Relaxed structures from a DFT study of Ga on C's site in SiC (P63mc); 4H polytype, hexagonal (h) C site

They can include metastable forms, forms that only their symmetry keeps from distorting, and reference structures, such as a clean host or a free molecule. Many lattices were held, and may come from another functional.

A supercell with the defect (35 C, 1 Ga and 36 Si atoms, charge -1), relaxed in r2SCAN:
72
Lattice="9.228 0 0 4.614 7.9917 0 0 0 10.0714" pbc="T T T"
Si 4.615 2.667 0.012
Si 3.082 5.322 0.012
Si 6.148 5.322 0.012
Si 9.229 5.322 0.003
Si 7.688 7.991 0.003
Si 10.77 7.991 0.003
C 1.58 2.685 1.801
C 7.65 2.685 1.801
C 4.615 7.942 1.801
C 4.615 2.661 1.888
C 3.077 5.325 1.888
C 6.153 5.325 1.888
C 9.229 5.322 1.893
C 7.688 7.991 1.893
C 10.77 7.991 1.893
Si 9.229 1.773 2.26
Si 3.072 1.783 2.517
Si 6.159 1.784 2.518
Si 4.615 4.437 2.519
Si 7.685 4.427 2.517
Si 10.773 4.427 2.518
Si 6.141 7.101 2.517
Si 9.229 7.101 2.525
Si 12.317 7.101 2.517
C 3.133 1.778 4.407
C 6.096 1.778 4.409
Ga 9.229 1.773 4.4
C 4.615 4.437 4.413
C 7.659 4.483 4.407
C 10.8 4.484 4.409
C 6.177 7.05 4.409
C 9.229 7.101 4.413
C 12.281 7.05 4.407
Si 3.069 0.001 5.023
Si 6.16 0.002 5.023
Si 4.614 2.658 5.029
Si 6.156 5.326 5.029
Si 9.229 5.317 5.023
Si 12.303 5.327 5.029
Si 1.72 2.766 5.129
Si 7.51 2.766 5.129
Si 4.615 7.779 5.129
C 4.614 2.664 6.923
C 3.08 5.324 6.923
C 6.151 5.323 6.923
C 9.229 5.325 6.915
C 7.691 7.989 6.915
C 10.767 7.989 6.915
C 1.582 2.686 7.001
C 7.648 2.686 7.001
C 4.615 7.939 7.001
Si 1.542 0.884 7.549
Si 4.615 0.888 7.549
Si 7.689 0.884 7.549
Si 9.229 3.552 7.549
Si 7.688 6.211 7.549
Si 10.77 6.212 7.549
Si 3.101 3.563 7.583
Si 6.129 3.563 7.583
Si 4.615 6.185 7.583
C 1.544 0.883 9.437
C 4.615 0.887 9.449
C 7.686 0.882 9.437
C 3.104 3.565 9.447
C 6.126 3.565 9.447
C 9.229 3.555 9.437
C 4.615 6.182 9.447
C 7.689 6.212 9.449
C 10.769 6.212 9.449
Si 1.563 2.675 10.026
Si 7.667 2.675 10.026
Si 4.615 7.961 10.026

A supercell with the defect (127 C, 1 Ga and 128 Si atoms, charge -1), relaxed in r2SCAN:
256
Lattice="12.304 0 0 6.152 10.6556 0 0 0 20.1428" pbc="T T T"
Si 3.071 0.002 0.001
Si 6.151 0.001 0.003
Si 9.231 0.002 0.001
Si 12.303 5.322 0.001
Si 10.763 7.99 0.003
Si 13.842 7.99 0.003
C 1.58 2.688 1.798
C 10.723 2.689 1.798
C 6.152 10.605 1.798
C 3.071 0.003 1.89
C 6.152 0.001 1.889
C 9.233 0.003 1.891
C 4.617 2.668 1.877
C 7.686 2.668 1.877
C 3.081 5.329 1.877
C 6.152 5.328 1.88
C 9.223 5.328 1.877
C 12.304 5.322 1.89
C 4.615 7.986 1.877
C 7.688 7.986 1.877
C 10.764 7.991 1.889
C 13.843 7.991 1.889
Si 12.304 1.776 2.263
Si 3.075 1.788 2.515
Si 6.153 1.782 2.517
Si 9.23 1.789 2.515
Si 4.617 4.442 2.516
Si 7.689 4.441 2.515
Si 10.758 4.433 2.515
Si 13.852 4.433 2.515
Si 6.153 7.103 2.515
Si 9.224 7.101 2.518
Si 12.304 7.1 2.522
Si 15.385 7.101 2.517
Si 7.68 9.764 2.515
Si 10.763 9.77 2.522
Si 13.846 9.77 2.522
Si 16.93 9.763 2.515
C 3.161 1.785 4.411
C 6.154 1.779 4.412
C 9.147 1.786 4.41
Ga 12.305 1.777 4.412
C 4.624 4.446 4.413
C 7.685 4.446 4.413
C 10.722 4.507 4.41
C 13.891 4.509 4.411
C 6.154 7.097 4.413
C 9.228 7.105 4.412
C 12.306 7.105 4.414
C 15.383 7.105 4.412
C 7.726 9.697 4.41
C 16.886 9.694 4.41
C 10.768 9.769 4.414
C 13.843 9.769 4.414
Si 3.069 0.005 5.029
Si 6.153 0.002 5.032
Si 9.236 0.005 5.029
Si 4.647 2.667 5.038
Si 7.66 2.667 5.038
Si 6.154 5.329 5.038
Si 12.305 5.32 5.029
Si 3.095 5.355 5.038
Si 9.212 5.354 5.038
Si 4.602 7.964 5.038
Si 7.704 7.966 5.038
Si 10.765 7.991 5.032
Si 13.844 7.991 5.032
Si 1.735 2.778 5.13
Si 10.571 2.777 5.131
Si 6.152 10.43 5.131
C 3.074 0.002 6.924
C 6.152 0.001 6.924
C 9.231 0.002 6.923
C 4.622 2.67 6.935
C 7.683 2.67 6.935
C 3.085 5.332 6.935
C 6.152 5.328 6.933
C 9.22 5.332 6.935
C 12.304 5.325 6.924
C 4.615 7.983 6.935
C 7.689 7.983 6.935
C 10.765 7.991 6.924
C 13.843 7.991 6.924
C 1.584 2.69 7.01
C 10.721 2.691 7.01
C 6.153 10.602 7.011
Si 12.303 8.879 7.549
Si 1.537 0.888 7.562
Si 4.612 0.89 7.553
Si 7.691 0.89 7.553
Si 10.766 0.888 7.562
Si 3.098 3.565 7.6
Si 6.151 3.552 7.565
Si 9.204 3.565 7.6
Si 12.303 3.551 7.562
Si 4.614 6.215 7.565
Si 7.689 6.215 7.565
Si 10.763 6.213 7.553
Si 13.843 6.213 7.553
Si 6.151 8.852 7.6
Si 9.224 8.879 7.553
Si 15.382 8.879 7.553
C 12.302 8.878 9.447
C 1.538 0.885 9.461
C 4.612 0.888 9.452
C 7.688 0.888 9.452
C 10.762 0.885 9.461
C 3.091 3.56 9.485
C 6.15 3.551 9.461
C 9.209 3.56 9.485
C 12.302 3.552 9.461
C 4.613 6.213 9.461
C 7.687 6.214 9.46
C 10.763 6.213 9.452
C 13.841 6.213 9.452
C 6.15 8.858 9.485
C 9.224 8.877 9.452
C 15.38 8.877 9.452
Si 3.075 -0.001 10.073
Si 6.151 -0.001 10.069
Si 9.227 -0.001 10.074
Si 1.541 2.665 10.075
Si 4.618 2.664 10.086
Si 7.684 2.664 10.086
Si 10.761 2.665 10.075
Si 3.078 5.331 10.085
Si 6.151 5.327 10.079
Si 9.224 5.331 10.085
Si 12.303 5.326 10.073
Si 4.611 7.986 10.085
Si 7.691 7.986 10.085
Si 10.765 7.991 10.069
Si 13.841 7.991 10.069
Si 6.151 10.65 10.075
C 0 -0.001 11.964
C 3.077 -0.001 11.962
C 9.226 -0.001 11.962
C 1.539 2.664 11.964
C 4.617 2.661 11.97
C 7.687 2.661 11.97
C 10.765 2.664 11.964
C 6.152 5.328 11.966
C 9.228 5.332 11.97
C 12.304 5.329 11.962
C 15.379 5.332 11.97
C 7.694 7.99 11.97
C 10.767 7.992 11.959
C 13.841 7.992 11.959
C 16.914 7.99 11.97
C 12.304 10.654 11.959
Si 3.077 1.776 12.591
Si 6.153 1.773 12.595
Si 9.229 1.776 12.591
Si 12.305 1.777 12.589
Si 4.615 4.44 12.594
Si 7.691 4.44 12.594
Si 10.767 4.441 12.591
Si 13.842 4.441 12.591
Si 6.153 7.105 12.594
Si 9.232 7.106 12.595
Si 12.305 7.106 12.589
Si 15.377 7.106 12.595
Si 7.692 9.769 12.591
Si 10.768 9.768 12.589
Si 13.842 9.768 12.589
Si 16.918 9.769 12.591
C 3.079 1.777 14.482
C 6.154 1.774 14.483
C 9.23 1.777 14.482
C 12.306 1.778 14.48
C 4.616 4.442 14.484
C 7.692 4.442 14.484
C 10.769 4.443 14.482
C 13.843 4.443 14.482
C 6.154 7.106 14.484
C 9.233 7.107 14.483
C 12.306 7.107 14.482
C 15.379 7.107 14.483
C 7.693 9.77 14.482
C 10.77 9.769 14.482
C 13.842 9.768 14.482
C 16.919 9.77 14.482
Si 0.001 0.001 15.102
Si 3.079 0 15.104
Si 6.153 -0.001 15.109
Si 9.227 0 15.104
Si 1.539 2.665 15.102
Si 4.616 2.662 15.103
Si 7.69 2.662 15.103
Si 10.767 2.665 15.102
Si 6.153 5.329 15.106
Si 9.23 5.331 15.103
Si 12.305 5.331 15.104
Si 15.38 5.331 15.103
Si 7.694 7.993 15.103
Si 10.768 7.993 15.109
Si 13.842 7.993 15.109
Si 16.916 7.993 15.103
C 1.54 2.665 16.983
C 4.618 2.662 16.984
C 7.687 2.662 16.984
C 10.764 2.665 16.983
C 6.152 5.328 16.989
C 9.229 5.332 16.984
C 12.304 5.331 16.987
C 15.38 5.332 16.984
C 7.694 7.99 16.984
C 10.767 7.993 16.994
C 13.841 7.993 16.994
C 16.914 7.99 16.984
C 6.152 10.653 16.983
C 9.231 10.654 16.987
C 12.304 10.654 16.994
C 15.377 10.654 16.987
Si 1.54 0.886 17.612
Si 4.613 0.887 17.624
Si 7.689 0.887 17.624
Si 10.763 0.886 17.612
Si 3.083 3.556 17.606
Si 6.151 3.551 17.619
Si 9.219 3.556 17.606
Si 12.303 3.554 17.612
Si 4.613 6.215 17.62
Si 7.69 6.215 17.62
Si 10.766 6.215 17.624
Si 13.841 6.215 17.624
Si 6.151 8.87 17.606
Si 9.227 8.879 17.624
Si 12.303 8.879 17.629
Si 15.379 8.879 17.624
C 1.539 0.885 19.495
C 4.612 0.887 19.516
C 7.688 0.886 19.516
C 10.761 0.884 19.494
C 3.092 3.56 19.481
C 6.15 3.551 19.508
C 9.208 3.56 19.481
C 12.302 3.553 19.495
C 4.613 6.213 19.508
C 7.687 6.214 19.509
C 10.764 6.213 19.516
C 13.84 6.213 19.516
C 6.15 8.857 19.481
C 9.226 8.878 19.516
C 12.302 8.878 19.521
C 15.378 8.878 19.516
Si 1.559 2.676 20.094
Si 4.614 2.667 20.135
Si 7.687 2.667 20.135
Si 10.742 2.676 20.093
Si 3.079 5.326 20.135
Si 6.151 5.327 20.137
Si 9.223 5.326 20.136
Si 4.616 7.987 20.135
Si 7.686 7.987 20.136
Si 6.151 10.628 20.093

A supercell with the defect (35 C, 1 Ga and 36 Si atoms, charge -1), relaxed in HSE06 with r2SCAN's correction to the forces for the k-mesh:
72
Lattice="9.2062 0 0 4.6031 7.9728 0 0 0 10.0483" pbc="T T T"
Si 3.063 -0.001 0.005
Si 6.137 -0.001 0.005
Si 4.6 2.661 0.014
Si 3.07 5.31 0.014
Si 6.129 5.31 0.014
Si 9.203 5.31 0.005
C 1.576 2.681 1.795
C 7.63 2.681 1.795
C 4.603 7.923 1.795
C 3.066 0.001 1.89
C 6.14 0.001 1.89
C 4.603 2.657 1.886
C 3.068 5.314 1.886
C 6.137 5.315 1.886
C 9.206 5.311 1.89
Si 9.209 1.773 2.244
Si 3.065 1.783 2.514
Si 6.146 1.784 2.514
Si 4.606 4.431 2.515
Si 7.669 4.42 2.513
Si 10.749 4.42 2.514
Si 6.128 7.089 2.514
Si 9.209 7.089 2.522
Si 12.289 7.089 2.513
C 3.131 1.781 4.398
C 6.087 1.782 4.4
Ga 9.213 1.778 4.389
C 4.609 4.435 4.404
C 7.647 4.481 4.398
C 10.779 4.482 4.4
C 6.168 7.042 4.4
C 12.257 7.042 4.398
C 9.212 7.093 4.405
Si 3.064 0.008 5.013
Si 6.148 0.008 5.013
Si 4.605 2.658 5.019
Si 6.143 5.319 5.019
Si 9.209 5.309 5.013
Si 12.276 5.321 5.019
Si 1.724 2.768 5.123
Si 7.488 2.769 5.123
Si 4.606 7.76 5.123
C 3.07 0 6.901
C 6.138 0 6.901
C 4.603 2.66 6.908
C 3.072 5.315 6.908
C 6.136 5.313 6.908
C 9.207 5.316 6.901
C 1.579 2.683 6.99
C 7.629 2.683 6.99
C 4.604 7.922 6.99
Si 1.535 0.882 7.533
Si 4.601 0.886 7.534
Si 7.667 0.882 7.533
Si 9.204 3.544 7.533
Si 7.667 6.197 7.534
Si 10.741 6.198 7.534
Si 3.092 3.556 7.568
Si 6.11 3.556 7.568
Si 4.601 6.169 7.568
C 1.533 0.878 9.416
C 4.597 0.883 9.429
C 7.66 0.878 9.416
C 9.2 3.544 9.416
C 3.091 3.555 9.427
C 6.102 3.555 9.427
C 4.597 6.163 9.427
C 7.664 6.195 9.429
C 10.736 6.195 9.429
Si 1.556 2.67 10.001
Si 7.643 2.67 10.001
Si 4.6 7.942 10.001

A supercell with the defect (35 C, 1 Ga and 36 Si atoms, charge -1), relaxed in PBEsol with r2SCAN's correction to the forces for the k-mesh:
72
Lattice="9.2371 0 0 4.6185 7.9995 0 0 0 10.0796" pbc="T T T"
Si 6.157 -0.001 0.005
Si 4.615 2.67 0.014
Si 3.08 5.327 0.015
Si 6.149 5.328 0.015
Si 9.233 5.328 0.005
Si 7.691 7.998 0.005
C 1.581 2.69 1.804
C 7.656 2.69 1.803
C 4.619 7.95 1.803
C 3.076 0.001 1.896
C 6.161 0.001 1.896
C 4.619 2.665 1.893
C 3.078 5.332 1.893
C 6.159 5.333 1.893
C 9.237 5.329 1.896
Si 9.239 1.778 2.25
Si 3.075 1.788 2.522
Si 6.167 1.79 2.522
Si 4.621 4.446 2.522
Si 7.695 4.435 2.522
Si 10.784 4.435 2.522
Si 6.149 7.113 2.522
Si 9.24 7.112 2.529
Si 12.331 7.113 2.521
C 3.14 1.786 4.411
C 6.109 1.789 4.413
Ga 9.242 1.783 4.403
C 4.625 4.45 4.418
C 7.675 4.498 4.411
C 10.813 4.497 4.414
C 6.19 7.067 4.413
C 9.244 7.118 4.419
C 12.299 7.068 4.411
Si 3.074 0.008 5.029
Si 6.17 0.009 5.028
Si 4.62 2.668 5.035
Si 6.163 5.337 5.035
Si 9.241 5.328 5.029
Si 12.318 5.339 5.035
Si 1.731 2.779 5.139
Si 7.512 2.782 5.139
Si 4.624 7.784 5.139
C 3.08 -0.001 6.922
C 6.159 0 6.922
C 4.618 2.668 6.928
C 3.082 5.333 6.928
C 6.158 5.331 6.928
C 9.238 5.333 6.923
C 1.582 2.69 7.012
C 7.656 2.691 7.012
C 4.62 7.95 7.011
Si 1.54 0.885 7.556
Si 4.616 0.889 7.557
Si 7.694 0.885 7.556
Si 3.103 3.568 7.59
Si 6.13 3.568 7.59
Si 9.235 3.556 7.557
Si 4.617 6.189 7.59
Si 7.693 6.218 7.557
Si 10.777 6.219 7.557
C 1.538 0.881 9.446
C 7.686 0.88 9.446
C 9.23 3.556 9.446
C 4.612 0.885 9.458
C 3.101 3.567 9.457
C 6.122 3.566 9.456
C 4.612 6.182 9.456
C 7.689 6.215 9.458
C 10.772 6.215 9.458
Si 1.56 2.678 10.032
Si 7.669 2.678 10.032
Si 4.615 7.968 10.032
